Relaxed surfaces of RhCa3 (C2/m)

Miller indices refer to the conventional cell with roughly a = 7.0 Å, b = 12.0 Å, c = 6.9 Å, beta = 109.6°. A slab's termination, or an adsorbate's site, needn't be the most stable one. Unless it was free, the lattice is the bulk crystal's, which may come from another functional.

A (001) slab (12 Ca and 4 Rh atoms), relaxed in r2SCAN+rVV10:
16
Lattice="6.9728 0 0 3.4864 6.0642 0 0 0 24.4095" pbc="T T F"
Ca 3.616 0 7.579
Ca 7.044 2.059 7.553
Ca 3.557 4.005 7.553
Rh 4.738 2.037 9.024
Rh 8.224 4.028 9.024
Ca 5.855 0 10.544
Ca 2.442 2.064 10.578
Ca 5.928 4 10.578
Ca 4.736 2.064 13.831
Ca 8.222 4 13.831
Ca 1.323 0 13.865
Rh 2.44 2.037 15.385
Rh 5.926 4.028 15.385
Ca 3.562 0 16.83
Ca 7.107 2.059 16.856
Ca 3.621 4.005 16.856
